Relaxed structures from a DFT study of C on S's site in free-standing monolayer WSSe (Janus 2H)

They can include metastable forms and reference structures, such as a clean host or a free molecule. Learned potentials proposed many of the starting structures, and made any amorphous part.

A slab (CS35Se36W36, charge +2), relaxed in r2SCAN+rVV10:
108
Lattice="19.4011 0 0 -9.7005 16.8018 0 0 0 19" pbc="T T F"
Se -0.007 1.861 7.809
Se 3.264 1.849 7.907
Se 6.481 1.866 7.933
Se 9.702 1.869 7.936
Se 12.919 1.867 7.935
Se 16.131 1.862 7.888
Se -1.62 4.673 7.931
Se 1.616 4.698 7.911
Se 4.857 4.671 7.935
Se 8.09 4.669 7.942
Se 11.314 4.673 7.944
Se 14.547 4.676 7.944
Se -0.003 7.492 7.927
Se 3.24 7.478 7.935
Se 6.472 7.472 7.944
Se 9.706 7.471 7.948
Se -4.849 10.268 7.947
Se -1.62 10.269 7.946
Se 1.615 10.273 7.939
Se 4.853 10.267 7.938
Se 8.087 10.262 7.946
Se -3.234 13.063 7.945
Se -0.001 13.066 7.934
Se 3.228 13.06 7.931
Se 6.461 13.055 7.938
Se 9.706 13.06 7.947
Se 8.064 15.838 7.891
Se -8.08 15.86 7.928
Se -4.831 15.852 7.927
Se -1.612 15.863 7.938
Se 1.608 15.866 7.93
Se 4.835 15.858 7.923
Se -3.24 7.471 7.952
Se 12.935 7.47 7.955
Se 11.32 10.267 7.955
Se -6.467 13.06 7.953
W 6.47 0 9.634
W 9.7 0.003 9.636
W 16.177 0.007 9.598
W 19.354 0.008 9.582
W 1.626 2.8 9.584
W 4.849 2.796 9.623
W 8.087 2.797 9.638
W 11.315 2.801 9.64
W 14.551 2.801 9.625
W 17.766 2.751 9.584
W -3.215 5.591 9.642
W 0.006 5.628 9.624
W 3.228 5.6 9.625
W 6.47 5.602 9.639
W 9.7 5.606 9.647
W 12.93 5.596 9.648
W -1.618 8.397 9.643
W 1.62 8.401 9.635
W 4.849 8.405 9.64
W 8.089 8.397 9.648
W -3.234 11.2 9.648
W -0.002 11.208 9.641
W 3.237 11.199 9.637
W 6.466 11.198 9.642
W 9.695 11.199 9.649
W -8.082 14.023 9.644
W -4.852 14.001 9.643
W -1.612 13.996 9.64
W 1.617 14.001 9.633
W 4.84 13.996 9.629
W 8.085 14.003 9.628
W -6.443 16.796 9.621
W 3.225 16.794 9.628
W -4.851 8.411 9.653
W 11.318 8.401 9.655
W -6.458 11.194 9.654
C 0.052 1.905 10.396
S 3.215 1.86 11.146
S 16.183 1.854 11.144
S -1.583 4.621 11.134
S 1.6 4.65 11.145
S -8.107 15.922 11.132
S 4.865 15.877 11.147
S 8.083 15.894 11.142
S 6.462 1.867 11.164
S 9.701 1.866 11.173
S 12.936 1.857 11.158
S 4.847 4.664 11.16
S 8.082 4.662 11.174
S 11.314 4.665 11.179
S 14.557 4.658 11.169
S -3.231 7.462 11.176
S 0.007 7.473 11.172
S 3.232 7.461 11.166
S 6.462 7.467 11.174
S 9.702 7.468 11.185
S 12.938 7.463 11.183
S -4.843 10.271 11.191
S -1.612 10.266 11.175
S 1.615 10.269 11.169
S 4.85 10.268 11.175
S 8.081 10.265 11.18
S 11.316 10.272 11.184
S -6.468 13.072 11.175
S -3.232 13.072 11.174
S 0.007 13.072 11.174
S 3.231 13.068 11.167
S 6.459 13.074 11.159
S 9.697 13.079 11.169
S -4.844 15.873 11.17
S -1.615 15.865 11.168
S 1.615 15.866 11.166

A slab (CS35Se36W36), relaxed in r2SCAN+rVV10:
108
Lattice="19.4011 0 0 -9.7005 16.8018 0 0 0 19" pbc="T T F"
Se 0.001 1.866 7.794
Se 3.258 1.857 7.932
Se 16.144 1.858 7.932
Se -1.621 4.692 7.932
Se 1.622 4.692 7.932
Se -8.063 15.851 7.932
Se 4.833 15.858 7.95
Se 8.065 15.852 7.931
Se 6.479 1.864 7.964
Se 9.701 1.868 7.973
Se 12.923 1.864 7.964
Se 4.852 4.667 7.965
Se 8.085 4.668 7.976
Se 11.317 4.668 7.976
Se 14.55 4.667 7.965
Se -3.237 7.478 7.964
Se 0 7.488 7.95
Se 3.238 7.478 7.964
Se 6.469 7.467 7.976
Se 9.701 7.467 7.98
Se 12.933 7.467 7.976
Se -4.851 10.266 7.973
Se -1.617 10.273 7.967
Se 1.618 10.273 7.967
Se 4.852 10.267 7.973
Se 8.085 10.266 7.976
Se 11.317 10.266 7.976
Se -6.459 13.059 7.964
Se -3.228 13.063 7.967
Se 0.001 13.067 7.968
Se 3.229 13.064 7.967
Se 6.46 13.059 7.964
Se 9.701 13.066 7.965
Se -4.832 15.857 7.95
Se -1.61 15.865 7.967
Se 1.611 15.865 7.967
W 0.001 0.039 9.591
W -1.582 2.78 9.591
W 1.583 2.78 9.591
W 4.848 2.79 9.65
W 14.554 2.79 9.65
W -3.223 5.602 9.65
W 0 5.611 9.634
W 3.224 5.602 9.649
W -8.076 14.009 9.649
W 8.077 14.009 9.649
W -6.457 16.796 9.634
W 6.458 16.796 9.634
W 9.701 -0.001 9.669
W 8.083 2.798 9.671
W 11.319 2.798 9.671
W 6.463 5.597 9.67
W 9.701 5.599 9.676
W 12.939 5.598 9.67
W -4.848 8.4 9.671
W -1.615 8.404 9.66
W 1.616 8.404 9.66
W 4.849 8.4 9.67
W 8.083 8.401 9.676
W 11.319 8.401 9.676
W -6.466 11.202 9.671
W -3.232 11.201 9.669
W 0 11.202 9.667
W 3.233 11.201 9.668
W 6.467 11.202 9.67
W 9.701 11.206 9.67
W -4.846 14 9.66
W -1.615 14 9.667
W 1.616 14 9.667
W 4.847 14 9.66
W -3.23 16.798 9.66
W 3.231 16.798 9.66
C 0 1.866 10.465
S 3.194 1.859 11.152
S 6.458 1.861 11.191
S 9.701 1.864 11.2
S 12.944 1.861 11.191
S 16.208 1.859 11.152
S -1.59 4.636 11.152
S 1.591 4.635 11.151
S 4.833 4.656 11.185
S 8.079 4.664 11.202
S 11.323 4.664 11.202
S 14.569 4.656 11.185
S -3.224 7.461 11.191
S 0.001 7.462 11.183
S 3.225 7.461 11.191
S 6.463 7.464 11.202
S 9.701 7.467 11.206
S 12.939 7.464 11.202
S -4.848 10.268 11.2
S -1.615 10.266 11.196
S 1.616 10.266 11.196
S 4.849 10.268 11.2
S 8.084 10.273 11.202
S 11.318 10.273 11.202
S -6.467 13.078 11.191
S -3.233 13.069 11.196
S 0.001 13.067 11.198
S 3.234 13.069 11.196
S 6.468 13.078 11.191
S 9.701 13.088 11.185
S -8.097 15.906 11.151
S -4.854 15.87 11.183
S -1.618 15.867 11.196
S 1.619 15.867 11.196
S 4.855 15.87 11.183
S 8.098 15.906 11.151

A slab (CS35Se36W36, net moment 2 μB), relaxed in r2SCAN+rVV10:
108
Lattice="19.4011 0 0 -9.7005 16.8018 0 0 0 19" pbc="T T F"
Se -0.006 1.862 7.792
Se 3.247 1.861 7.935
Se 16.148 1.866 7.915
Se 1.618 4.678 7.94
Se -8.085 15.865 7.949
Se 8.075 15.851 7.917
Se 6.472 1.865 7.964
Se 9.701 1.867 7.97
Se 12.927 1.867 7.961
Se -1.62 4.666 7.952
Se 4.858 4.671 7.959
Se 8.088 4.668 7.972
Se 11.316 4.669 7.973
Se 14.547 4.673 7.964
Se -3.235 7.468 7.972
Se -0.002 7.477 7.957
Se 3.235 7.471 7.965
Se 6.47 7.47 7.973
Se 9.704 7.469 7.978
Se 12.935 7.47 7.979
Se -4.85 10.267 7.978
Se -1.619 10.267 7.976
Se 1.616 10.269 7.97
Se 4.851 10.267 7.97
Se 8.086 10.265 7.974
Se 11.32 10.267 7.98
Se -6.466 13.066 7.972
Se -3.234 13.065 7.975
Se -0.002 13.066 7.97
Se 3.23 13.064 7.965
Se 6.465 13.061 7.962
Se 9.704 13.062 7.965
Se -4.842 15.86 7.956
Se -1.615 15.865 7.969
Se 1.612 15.866 7.964
Se 4.842 15.863 7.951
W 3.244 0.005 9.643
W 16.18 0.009 9.624
W 19.365 0.054 9.6
W 17.813 2.736 9.602
W 1.565 2.764 9.612
W 14.557 2.801 9.648
W 0.009 5.609 9.647
W 8.087 14.007 9.649
W 6.464 -0.002 9.662
W 9.701 0 9.666
W 4.847 2.806 9.65
W 8.083 2.798 9.667
W 11.319 2.799 9.667
W -3.229 5.593 9.66
W 3.237 5.594 9.652
W 6.467 5.6 9.666
W 9.701 5.601 9.674
W 12.935 5.597 9.671
W -4.846 8.401 9.676
W -1.616 8.394 9.669
W 1.615 8.397 9.664
W 4.848 8.401 9.668
W 8.085 8.401 9.674
W 11.319 8.401 9.678
W -6.464 11.204 9.676
W -3.234 11.2 9.675
W 0 11.202 9.67
W 3.234 11.2 9.667
W 6.467 11.203 9.668
W 9.699 11.203 9.671
W -8.087 14.009 9.659
W -4.855 14.005 9.668
W -1.616 14 9.67
W 1.617 14.001 9.665
W 4.849 14.001 9.657
W 3.233 16.8 9.657
C 0.034 1.894 10.564
S 3.196 1.871 11.169
S 6.455 1.867 11.191
S 9.701 1.865 11.198
S 12.946 1.862 11.187
S 16.205 1.861 11.164
S -1.59 4.609 11.153
S 1.602 4.628 11.168
S 4.845 4.663 11.189
S 8.081 4.664 11.199
S 11.319 4.663 11.201
S 14.56 4.657 11.19
S -3.227 7.454 11.201
S 0.004 7.456 11.194
S 3.229 7.455 11.192
S 6.463 7.466 11.199
S 9.701 7.467 11.206
S 12.938 7.463 11.204
S -4.848 10.268 11.208
S -1.614 10.263 11.2
S 1.617 10.264 11.197
S 4.85 10.268 11.199
S 8.082 10.271 11.202
S 11.316 10.273 11.205
S -6.474 13.08 11.2
S -3.236 13.072 11.2
S 0.003 13.069 11.2
S 3.237 13.071 11.193
S 6.469 13.08 11.188
S 9.697 13.082 11.19
S -8.119 15.921 11.152
S -4.859 15.877 11.192
S -1.619 15.87 11.196
S 1.621 15.869 11.193
S 4.87 15.88 11.173
S 8.099 15.906 11.162

A slab (CS35Se36W36, charge +1, net moment 1 μB), relaxed in r2SCAN+rVV10:
108
Lattice="19.4011 0 0 -9.7005 16.8018 0 0 0 19" pbc="T T F"
Se -0.003 1.864 7.803
Se 3.263 1.854 7.919
Se 12.92 1.865 7.949
Se 16.135 1.859 7.908
Se -1.619 4.683 7.935
Se 1.618 4.693 7.928
Se -0.001 7.491 7.941
Se 8.064 15.845 7.911
Se -8.071 15.855 7.929
Se -4.831 15.854 7.939
Se 1.609 15.865 7.95
Se 4.834 15.857 7.937
Se 6.481 1.865 7.951
Se 9.701 1.868 7.956
Se 4.855 4.67 7.951
Se 8.088 4.669 7.961
Se 11.315 4.671 7.961
Se 14.549 4.672 7.955
Se -3.238 7.475 7.96
Se 3.239 7.477 7.954
Se 6.47 7.47 7.963
Se 9.703 7.47 7.966
Se 12.934 7.469 7.967
Se -4.85 10.267 7.962
Se -1.619 10.271 7.959
Se 1.616 10.272 7.956
Se 4.852 10.267 7.958
Se 8.086 10.265 7.963
Se 11.318 10.266 7.967
Se -6.462 13.059 7.959
Se -3.231 13.063 7.958
Se -0.001 13.066 7.954
Se 3.228 13.061 7.951
Se 6.46 13.056 7.952
Se 9.703 13.063 7.956
Se -1.611 15.864 7.953
W 16.166 0.001 9.616
W 19.381 0.023 9.584
W 1.608 2.784 9.59
W 4.849 2.795 9.637
W 14.552 2.795 9.636
W 17.789 2.764 9.588
W -3.22 5.597 9.647
W 0.003 5.623 9.634
W 3.226 5.6 9.641
W -8.079 14.014 9.646
W 4.845 13.999 9.646
W 8.08 14.007 9.639
W -6.451 16.798 9.627
W -3.23 16.799 9.648
W 3.228 16.797 9.644
W 9.701 0.001 9.653
W 8.086 2.798 9.656
W 11.317 2.8 9.656
W 6.467 5.599 9.657
W 9.701 5.603 9.663
W 12.934 5.597 9.66
W -4.849 8.405 9.664
W -1.617 8.4 9.655
W 1.617 8.402 9.651
W 4.85 8.404 9.659
W 8.085 8.4 9.665
W 11.318 8.401 9.667
W -6.463 11.199 9.664
W -3.233 11.2 9.66
W 0 11.205 9.656
W 3.235 11.2 9.656
W 6.466 11.2 9.659
W 9.699 11.203 9.661
W -4.849 14 9.653
W -1.614 13.998 9.655
W 1.616 14 9.652
C 0.023 1.893 10.432
S 16.193 1.856 11.149
S -1.587 4.628 11.145
S -8.102 15.914 11.142
S 8.092 15.901 11.145
S 3.208 1.858 11.151
S 6.46 1.863 11.178
S 9.702 1.865 11.188
S 12.941 1.859 11.175
S 1.595 4.641 11.151
S 4.841 4.66 11.176
S 8.082 4.663 11.19
S 11.319 4.664 11.192
S 14.562 4.657 11.178
S -3.228 7.46 11.186
S 0.003 7.469 11.182
S 3.229 7.46 11.182
S 6.463 7.465 11.191
S 9.701 7.468 11.197
S 12.938 7.463 11.194
S -4.847 10.27 11.197
S -1.614 10.266 11.188
S 1.616 10.268 11.185
S 4.849 10.269 11.191
S 8.083 10.27 11.193
S 11.316 10.272 11.195
S -6.468 13.076 11.184
S -3.233 13.071 11.187
S 0.003 13.07 11.188
S 3.233 13.069 11.183
S 6.464 13.077 11.177
S 9.699 13.085 11.177
S -4.85 15.872 11.177
S -1.616 15.866 11.184
S 1.617 15.867 11.182
S 4.859 15.874 11.166

A slab (CS35Se36W36, charge +1, net moment 3 μB), relaxed in r2SCAN+rVV10:
108
Lattice="19.4011 0 0 -9.7005 16.8018 0 0 0 19" pbc="T T F"
Se -0.008 1.862 7.792
Se 3.244 1.864 7.937
Se 16.151 1.866 7.915
Se -1.62 4.669 7.948
Se 1.621 4.678 7.934
Se 4.841 15.863 7.949
Se 8.075 15.853 7.913
Se 6.473 1.865 7.962
Se 9.699 1.866 7.968
Se 12.928 1.869 7.96
Se 4.857 4.67 7.957
Se 8.089 4.67 7.97
Se 11.319 4.668 7.971
Se 14.546 4.672 7.962
Se -3.233 7.467 7.97
Se -0.004 7.477 7.954
Se 3.236 7.473 7.961
Se 6.473 7.47 7.97
Se 9.703 7.468 7.976
Se 12.936 7.471 7.977
Se -4.852 10.267 7.976
Se -1.619 10.27 7.972
Se 1.617 10.268 7.967
Se 4.85 10.266 7.967
Se 8.086 10.267 7.971
Se 11.322 10.266 7.977
Se -6.466 13.068 7.97
Se -3.233 13.065 7.973
Se -0.003 13.066 7.967
Se 3.23 13.066 7.962
Se 6.467 13.06 7.96
Se 9.703 13.061 7.962
Se -8.084 15.865 7.95
Se -4.844 15.86 7.954
Se -1.616 15.868 7.968
Se 1.614 15.866 7.962
W 3.246 0.007 9.645
W 16.18 0.005 9.624
W 19.364 0.053 9.601
W 17.813 2.744 9.6
W 1.56 2.77 9.611
W 4.851 2.803 9.65
W 14.561 2.799 9.648
W 0.014 5.606 9.643
W 3.236 5.599 9.649
W 8.088 14.01 9.647
W 9.704 -0.001 9.665
W 12.934 0.002 9.656
W 8.083 2.801 9.666
W 11.316 2.797 9.667
W 6.466 5.599 9.664
W 9.706 5.599 9.672
W 12.936 5.601 9.67
W 16.17 5.591 9.658
W -4.843 8.4 9.675
W -1.616 8.398 9.666
W 1.612 8.395 9.661
W 4.852 8.399 9.665
W 8.085 8.405 9.672
W 11.316 8.399 9.676
W -6.464 11.208 9.675
W -3.237 11.199 9.673
W 0.003 11.201 9.668
W 3.234 11.204 9.665
W 6.464 11.201 9.666
W 9.702 11.201 9.669
W -4.852 14.004 9.667
W -1.615 14.004 9.668
W 1.614 13.999 9.663
W 4.852 14 9.655
W 11.31 14.007 9.659
W -3.241 16.8 9.662
C 0.036 1.883 10.565
S 3.194 1.876 11.169
S 6.458 1.866 11.193
S 9.699 1.864 11.199
S 12.947 1.865 11.187
S 16.211 1.859 11.163
S -1.588 4.614 11.152
S 1.605 4.629 11.17
S 4.843 4.663 11.187
S 8.082 4.667 11.199
S 11.323 4.661 11.202
S 14.558 4.656 11.191
S -3.223 7.453 11.2
S 0.001 7.454 11.192
S 3.229 7.459 11.191
S 6.466 7.465 11.199
S 9.698 7.466 11.206
S 12.939 7.467 11.204
S -4.85 10.267 11.208
S -1.613 10.266 11.2
S 1.62 10.262 11.196
S 4.847 10.267 11.198
S 8.082 10.274 11.202
S 11.319 10.271 11.204
S -6.474 13.083 11.2
S -3.233 13.07 11.2
S 0.001 13.068 11.199
S 3.237 13.074 11.193
S 6.472 13.079 11.187
S 9.694 13.079 11.191
S -8.116 15.918 11.153
S -4.86 15.875 11.194
S -1.619 15.873 11.196
S 1.624 15.867 11.194
S 4.868 15.878 11.174
S 8.099 15.907 11.165

A slab (CS35Se36W36, charge +1, net moment 1 μB), relaxed in HSE06:
108
Lattice="19.3317 0 0 -9.6658 16.7417 0 0 0 19" pbc="T T F"
Se -0.007 1.855 7.823
Se 3.256 1.844 7.908
Se 6.459 1.858 7.937
Se 9.667 1.862 7.941
Se 12.872 1.86 7.935
Se 16.072 1.853 7.893
Se -1.617 4.664 7.933
Se 1.613 4.683 7.915
Se 4.84 4.654 7.936
Se 8.06 4.654 7.946
Se 11.276 4.655 7.948
Se 14.495 4.656 7.944
Se -3.227 7.447 7.95
Se 6.449 7.444 7.947
Se -0.004 7.465 7.93
Se 3.228 7.453 7.94
Se -1.615 10.234 7.947
Se 1.61 10.236 7.941
Se 4.835 10.23 7.942
Se 8.059 10.229 7.949
Se -6.441 13.013 7.95
Se -3.221 13.015 7.946
Se -0.002 13.019 7.939
Se 3.216 13.015 7.935
Se 6.438 13.008 7.937
Se 9.669 13.017 7.946
Se -8.045 15.798 7.93
Se -4.814 15.795 7.929
Se -1.606 15.807 7.939
Se 1.603 15.808 7.934
Se 4.816 15.801 7.923
Se 8.034 15.784 7.897
Se 9.669 7.443 7.952
Se 12.888 7.444 7.955
Se -4.834 10.23 7.952
Se 11.279 10.23 7.956
W 9.666 0.001 9.634
W 16.109 0.002 9.598
W 19.295 0.006 9.58
W 1.62 2.787 9.58
W 4.834 2.787 9.621
W 8.059 2.79 9.637
W 11.274 2.791 9.637
W 14.496 2.785 9.622
W 17.702 2.75 9.581
W -3.213 5.578 9.636
W 0.008 5.606 9.621
W 3.22 5.582 9.624
W 6.444 5.58 9.637
W 9.667 5.583 9.644
W 12.889 5.578 9.644
W -4.832 8.373 9.649
W -1.611 8.371 9.639
W 1.61 8.374 9.633
W 4.834 8.374 9.639
W 8.057 8.371 9.645
W -6.441 11.16 9.649
W -3.223 11.16 9.645
W 0 11.164 9.638
W 3.223 11.16 9.636
W 6.443 11.159 9.639
W 9.665 11.164 9.645
W -4.832 13.95 9.639
W -1.608 13.95 9.637
W 4.828 13.947 9.626
W -8.051 13.961 9.636
W 1.609 13.95 9.632
W 8.049 13.953 9.624
W -6.42 16.74 9.617
W -3.218 16.738 9.631
W 3.216 16.738 9.625
W 11.277 8.371 9.65
C 0.042 1.899 10.391
S 16.124 1.845 11.136
S 3.207 1.854 11.139
S -1.582 4.614 11.127
S 1.597 4.635 11.137
S 4.84 15.816 11.141
S 8.051 15.837 11.133
S -8.07 15.856 11.125
S 6.441 1.859 11.156
S 9.666 1.858 11.165
S 12.889 1.853 11.154
S 4.828 4.646 11.156
S 8.053 4.648 11.167
S 11.277 4.647 11.17
S 14.506 4.639 11.161
S -3.217 7.435 11.169
S 0.004 7.446 11.163
S 3.22 7.437 11.158
S 6.442 7.439 11.167
S 9.665 7.44 11.175
S 12.89 7.438 11.174
S -4.83 10.232 11.177
S -1.608 10.231 11.167
S 1.612 10.232 11.163
S 4.832 10.232 11.167
S 8.053 10.233 11.171
S 11.276 10.234 11.175
S -6.445 13.028 11.169
S -3.22 13.024 11.167
S 0.003 13.023 11.164
S 3.221 13.023 11.159
S 6.438 13.027 11.156
S 9.661 13.034 11.162
S -4.827 15.813 11.16
S -1.609 15.811 11.162
S 1.612 15.81 11.158

A slab (CS35Se36W36), relaxed in HSE06:
108
Lattice="19.3317 0 0 -9.6658 16.7417 0 0 0 19" pbc="T T F"
Se 0.001 1.86 7.806
Se 3.249 1.851 7.924
Se 16.083 1.851 7.924
Se -1.617 4.678 7.924
Se 1.617 4.679 7.924
Se 0 7.462 7.946
Se -8.033 15.792 7.924
Se -4.814 15.801 7.946
Se 4.815 15.801 7.945
Se 8.033 15.793 7.924
Se 6.456 1.858 7.959
Se 9.666 1.861 7.969
Se 12.876 1.858 7.959
Se 4.835 4.652 7.96
Se 8.056 4.652 7.972
Se 11.276 4.652 7.972
Se 14.496 4.652 7.96
Se 6.446 7.441 7.972
Se 9.666 7.441 7.976
Se 12.886 7.441 7.972
Se -3.226 7.452 7.959
Se 3.226 7.452 7.959
Se -4.834 10.23 7.969
Se -1.612 10.237 7.962
Se 1.612 10.237 7.962
Se 4.834 10.23 7.968
Se 8.056 10.229 7.972
Se 11.276 10.229 7.972
Se -6.436 13.012 7.959
Se -3.217 13.017 7.962
Se 0 13.021 7.964
Se 3.217 13.017 7.962
Se 6.436 13.012 7.959
Se 9.666 13.019 7.96
Se -1.605 15.809 7.962
Se 1.605 15.809 7.962
W 0 0.027 9.579
W -1.587 2.777 9.579
W 1.588 2.776 9.579
W 4.83 2.78 9.64
W 14.502 2.781 9.64
W -3.212 5.583 9.64
W 0 5.59 9.624
W 3.212 5.583 9.64
W -8.048 13.959 9.64
W 8.048 13.959 9.64
W -6.436 16.737 9.624
W 6.436 16.737 9.624
W 9.666 -0.001 9.659
W 8.054 2.789 9.662
W 11.278 2.789 9.662
W 6.44 5.578 9.661
W 9.666 5.58 9.668
W 12.892 5.578 9.662
W -4.831 8.371 9.662
W -1.61 8.375 9.651
W 1.61 8.375 9.651
W 4.832 8.371 9.662
W 8.054 8.371 9.667
W 11.278 8.371 9.668
W -6.443 11.162 9.662
W -3.221 11.161 9.66
W 0 11.162 9.657
W 3.221 11.161 9.659
W 6.443 11.162 9.662
W 9.666 11.165 9.661
W -4.829 13.95 9.651
W 4.829 13.95 9.65
W -1.61 13.951 9.658
W 1.61 13.951 9.657
W -3.219 16.739 9.651
W 3.219 16.739 9.651
C 0 1.86 10.438
S 3.184 1.852 11.14
S 16.148 1.852 11.14
S -1.585 4.621 11.14
S 1.586 4.621 11.139
S -8.067 15.848 11.14
S 8.067 15.848 11.139
S 6.434 1.855 11.178
S 9.666 1.858 11.188
S 12.898 1.855 11.178
S 4.816 4.64 11.172
S 8.05 4.648 11.19
S 11.282 4.648 11.19
S 14.516 4.64 11.172
S -3.213 7.435 11.179
S 0 7.435 11.169
S 3.213 7.435 11.178
S 6.439 7.438 11.19
S 9.666 7.441 11.194
S 12.892 7.438 11.19
S -4.831 10.232 11.188
S -1.609 10.23 11.183
S 1.61 10.23 11.183
S 4.831 10.232 11.187
S 8.055 10.237 11.19
S 11.277 10.237 11.19
S -6.444 13.032 11.178
S -3.222 13.023 11.183
S 0 13.021 11.185
S 3.223 13.023 11.183
S 6.445 13.032 11.178
S 9.666 13.041 11.172
S -4.837 15.814 11.169
S -1.612 15.811 11.183
S 1.613 15.811 11.183
S 4.838 15.814 11.169

A slab (CS35Se36W36, charge +2), relaxed in HSE06:
108
Lattice="19.3317 0 0 -9.6658 16.7417 0 0 0 19" pbc="T T F"
Se -0.016 1.85 7.833
Se 3.26 1.838 7.884
Se 6.462 1.858 7.912
Se 9.668 1.862 7.913
Se 12.871 1.863 7.915
Se 16.066 1.858 7.867
Se -1.618 4.65 7.93
Se 1.611 4.692 7.886
Se 4.845 4.657 7.908
Se 8.066 4.654 7.919
Se 11.277 4.658 7.925
Se 14.494 4.66 7.929
Se -3.229 7.442 7.939
Se 6.453 7.447 7.919
Se 9.674 7.445 7.928
Se 12.89 7.445 7.939
Se -0.007 7.467 7.91
Se 3.23 7.456 7.913
Se -4.833 10.23 7.934
Se -1.617 10.231 7.93
Se 1.608 10.236 7.917
Se 4.836 10.231 7.914
Se 8.062 10.226 7.925
Se 11.282 10.23 7.939
Se -6.446 13.014 7.939
Se -3.225 13.015 7.93
Se -0.005 13.018 7.915
Se 3.215 13.014 7.908
Se 6.439 13.004 7.916
Se 9.672 13.012 7.93
Se -8.058 15.804 7.929
Se -4.814 15.791 7.91
Se -1.607 15.805 7.917
Se 1.601 15.808 7.908
Se 4.817 15.801 7.904
Se 8.032 15.774 7.867
W 6.447 -0.001 9.61
W 9.666 0.002 9.61
W 16.124 0.008 9.575
W 17.668 2.728 9.577
W 1.653 2.812 9.559
W 4.836 2.791 9.597
W 8.062 2.789 9.611
W 11.271 2.792 9.615
W 14.494 2.791 9.607
W -3.211 5.571 9.629
W 0.014 5.611 9.606
W 3.225 5.582 9.597
W 6.449 5.583 9.61
W 9.667 5.586 9.622
W 12.885 5.577 9.628
W -4.833 8.378 9.636
W -1.611 8.366 9.625
W 1.612 8.373 9.61
W 4.836 8.376 9.612
W 8.06 8.369 9.622
W 11.277 8.37 9.633
W -6.438 11.157 9.636
W -3.224 11.159 9.629
W -0.001 11.166 9.617
W 3.225 11.159 9.61
W 6.443 11.154 9.616
W 9.662 11.16 9.628
W -1.607 13.948 9.617
W 1.609 13.95 9.606
W 4.824 13.944 9.603
W 8.053 13.947 9.608
W -8.057 13.965 9.629
W -4.836 13.952 9.625
W -6.411 16.739 9.605
W 3.211 16.737 9.603
W 9.588 16.726 9.576
C 0.087 1.913 10.323
S 12.882 1.85 11.131
S 16.11 1.838 11.132
S 3.218 1.859 11.126
S 6.443 1.864 11.133
S 9.665 1.859 11.143
S -1.577 4.604 11.11
S 1.608 4.646 11.125
S 8.055 4.648 11.142
S 14.498 4.64 11.15
S 4.837 4.652 11.131
S 0.01 7.449 11.148
S 3.225 7.437 11.134
S 6.442 7.44 11.142
S -1.606 10.231 11.15
S 1.613 10.233 11.14
S 4.832 10.23 11.144
S -3.219 13.025 11.15
S 0.006 13.024 11.145
S 3.219 13.021 11.135
S 6.432 13.021 11.132
S 9.657 13.025 11.15
S -4.821 15.816 11.147
S -1.608 15.812 11.14
S 1.61 15.808 11.135
S 4.845 15.818 11.115
S 8.037 15.823 11.131
S -8.078 15.864 11.109
S 11.272 4.647 11.151
S -3.22 7.435 11.156
S 9.665 7.44 11.157
S 12.889 7.437 11.159
S -4.828 10.233 11.167
S 8.05 10.228 11.151
S 11.275 10.232 11.159
S -6.446 13.025 11.156

A slab (CS35Se36W36, charge -1, net moment 1 μB), relaxed in r2SCAN+rVV10:
108
Lattice="19.4011 0 0 -9.7005 16.8018 0 0 0 19" pbc="T T F"
Se 0.002 1.866 7.778
Se 3.247 1.866 7.942
Se 16.155 1.864 7.941
Se -1.621 4.679 7.942
Se 1.622 4.679 7.943
Se -8.075 15.859 7.942
Se 8.076 15.857 7.942
Se 6.473 1.865 7.98
Se 9.701 1.867 7.992
Se 12.929 1.865 7.98
Se 4.855 4.669 7.977
Se 8.086 4.667 7.993
Se 11.317 4.667 7.993
Se 14.547 4.669 7.977
Se -3.234 7.472 7.98
Se 0.001 7.476 7.969
Se 3.235 7.473 7.979
Se 6.469 7.469 7.992
Se 9.701 7.467 7.997
Se 12.934 7.468 7.993
Se -4.85 10.267 7.991
Se -1.616 10.27 7.987
Se 1.618 10.271 7.987
Se 4.851 10.267 7.991
Se 8.083 10.266 7.992
Se 11.318 10.266 7.992
Se -6.462 13.064 7.979
Se -3.23 13.066 7.987
Se 0 13.068 7.989
Se 3.231 13.066 7.987
Se 6.462 13.063 7.979
Se 9.701 13.062 7.976
Se -4.842 15.864 7.968
Se -1.614 15.867 7.987
Se 1.614 15.867 7.987
Se 4.842 15.863 7.968
W 3.231 0.002 9.645
W 16.171 0.001 9.645
W 0 0.073 9.6
W -1.552 2.762 9.6
W 1.553 2.763 9.603
W 0 5.597 9.647
W 6.464 -0.001 9.677
W 9.7 -0.001 9.687
W 12.937 -0.001 9.677
W 4.846 2.798 9.663
W 8.081 2.797 9.687
W 11.322 2.797 9.687
W 14.558 2.797 9.662
W -3.228 5.596 9.663
W 3.23 5.597 9.662
W 6.464 5.598 9.685
W 9.701 5.599 9.692
W 12.938 5.598 9.685
W -4.845 8.399 9.687
W -1.614 8.398 9.677
W 1.615 8.398 9.677
W 4.847 8.399 9.686
W 8.083 8.401 9.692
W 11.319 8.402 9.692
W -6.466 11.205 9.686
W -3.232 11.201 9.686
W 0 11.201 9.686
W 3.233 11.201 9.687
W 6.467 11.205 9.686
W 9.7 11.204 9.684
W -8.084 14.007 9.661
W -4.85 14.004 9.677
W -1.617 14.001 9.686
W 1.617 14.001 9.686
W 4.852 14.004 9.677
W 8.084 14.006 9.661
C 0.001 1.866 10.578
S 3.18 1.87 11.166
S 6.45 1.864 11.208
S 9.701 1.865 11.217
S 12.952 1.864 11.207
S 16.224 1.869 11.165
S -1.592 4.616 11.165
S 1.593 4.618 11.165
S 4.835 4.658 11.199
S 8.079 4.663 11.218
S 11.323 4.663 11.218
S 14.567 4.657 11.199
S 0 7.448 11.198
S -3.223 7.453 11.207
S 3.224 7.454 11.207
S 6.462 7.464 11.217
S 9.701 7.467 11.222
S 12.94 7.464 11.218
S -4.849 10.268 11.216
S -1.615 10.262 11.213
S 1.616 10.262 11.213
S 4.85 10.268 11.216
S 8.084 10.274 11.218
S 11.318 10.274 11.217
S -6.473 13.083 11.206
S -3.237 13.071 11.213
S 0 13.068 11.216
S 3.238 13.072 11.213
S 6.474 13.083 11.207
S 9.701 13.086 11.198
S -8.114 15.914 11.164
S -4.867 15.878 11.197
S -1.622 15.87 11.213
S 1.622 15.869 11.213
S 4.867 15.877 11.197
S 8.115 15.912 11.164
